Relaxed structures: Al0.625Ga0.375As0.875Sb0.125/MgS on GaAs(110)

Each layer is strained to the substrate's lattice, and an alloy is one quasirandom cell.

A superlattice of the two layers (Al20As28Ga12Mg32S32Sb4), relaxed in r2SCAN:
128
Lattice="7.9917 0 0 0 11.302 0 0 0 32.2542" pbc="T T T"
Al 4.002 5.655 0.904
Al 7.989 0.123 1.023
As 1.976 4.329 1.006
As 6.022 4.325 1.004
As 1.983 10.046 1.019
As 6.009 10.038 1.021
Al 3.999 0.1 1.077
Al 0.001 5.743 1.072
As 0 1.581 2.995
As 3.996 1.581 3.041
As 0.005 7.237 3.041
Sb 3.987 7.236 2.965
Ga 1.991 3 3.055
Ga 6.002 2.998 3.056
Ga 6.077 8.738 3.087
Al 1.895 8.765 3.084
Ga 3.995 5.675 5.021
Al 3.999 0.197 5.081
Al 7.989 0.249 5.055
As 1.961 4.348 5.099
As 6.028 4.352 5.097
Ga -0.001 5.832 5.072
As 1.966 10.126 5.113
As 6.025 10.122 5.108
As 0.001 1.576 7.108
As 3.994 1.581 7.117
Al 1.982 2.983 7.139
Ga 6.009 2.982 7.136
Sb 3.995 7.222 7.087
As 7.991 7.226 7.118
Al 1.896 8.742 7.135
Al 6.094 8.743 7.135
Al 3.998 0.194 9.15
Al 3.993 5.652 9.15
Al 7.987 0.23 9.15
As 1.95 4.348 9.178
As 6.035 4.352 9.175
Al 7.989 5.835 9.153
As 1.971 10.113 9.174
As 6.018 10.108 9.179
As -0.001 1.567 11.193
As 3.994 1.579 11.181
Ga 1.98 2.981 11.224
Ga 6.009 2.979 11.216
As 0.001 7.238 11.178
Sb 3.985 7.222 11.21
Ga 6.072 8.729 11.223
Al 1.895 8.756 11.222
Al 0 0.239 13.237
Al 3.995 0.204 13.212
As 6.028 4.372 13.248
Ga 0.001 5.861 13.216
As 1.956 4.363 13.261
Ga 3.99 5.696 13.282
As 1.974 10.115 13.267
As 6.017 10.119 13.259
Al 1.987 2.922 15.248
Ga 6.006 2.88 15.192
Al 1.913 8.656 15.241
Al 6.078 8.66 15.233
As 0.012 1.524 15.294
As 3.984 1.538 15.254
As 7.99 7.197 15.264
Sb 3.997 7.148 15.404
S 1.969 4.071 17.285
S 6.025 4.066 17.297
Mg 7.978 5.561 17.261
S 1.974 9.809 17.278
S 6.017 9.804 17.278
Mg 3.999 11.23 17.263
Mg 7.988 11.258 17.319
Mg 4.01 5.427 17.484
S 3.998 1.248 19.326
Mg 1.991 2.635 19.295
Mg 6.003 2.643 19.295
S 0.002 6.903 19.309
Mg 1.997 8.307 19.261
Mg 5.997 8.305 19.262
S 0 1.249 19.375
S 3.996 6.912 19.412
S 1.999 4.068 21.281
S 5.995 4.069 21.288
Mg 0.001 5.484 21.299
S 2.001 9.711 21.274
S 5.994 9.71 21.274
Mg 0.001 11.111 21.331
Mg 3.997 11.124 21.306
Mg 3.998 5.475 21.364
S 0.002 1.237 23.31
S 3.997 1.238 23.3
Mg 1.997 2.648 23.275
Mg 5.997 2.648 23.279
S 0.002 6.891 23.3
S 3.997 6.901 23.332
Mg 1.998 8.304 23.277
Mg 5.997 8.304 23.277
S 1.997 4.059 25.271
S 5.998 4.06 25.274
Mg 0.002 5.477 25.297
Mg 3.998 5.465 25.298
S 1.998 9.717 25.273
S 5.996 9.717 25.273
Mg 0.002 11.124 25.298
Mg 3.997 11.127 25.298
S 0.002 1.228 27.297
S 3.997 1.231 27.304
Mg 1.996 2.639 27.258
Mg 5.999 2.638 27.259
S 0.002 6.886 27.302
S 3.997 6.895 27.273
Mg 1.998 8.299 27.262
Mg 5.997 8.299 27.262
S 1.996 4.066 29.233
S 5.999 4.068 29.232
Mg 3.997 5.454 29.235
Mg 0.002 5.473 29.305
S 2.003 9.71 29.251
S 5.992 9.711 29.25
Mg 0.002 11.099 29.282
Mg 3.998 11.115 29.304
S 3.998 6.915 31.209
S 0 1.277 31.255
S 3.998 1.276 31.306
Mg 1.993 2.716 31.272
Mg 6.002 2.716 31.269
S 0.002 6.932 31.315
Mg 2.004 8.381 31.309
Mg 5.991 8.38 31.307
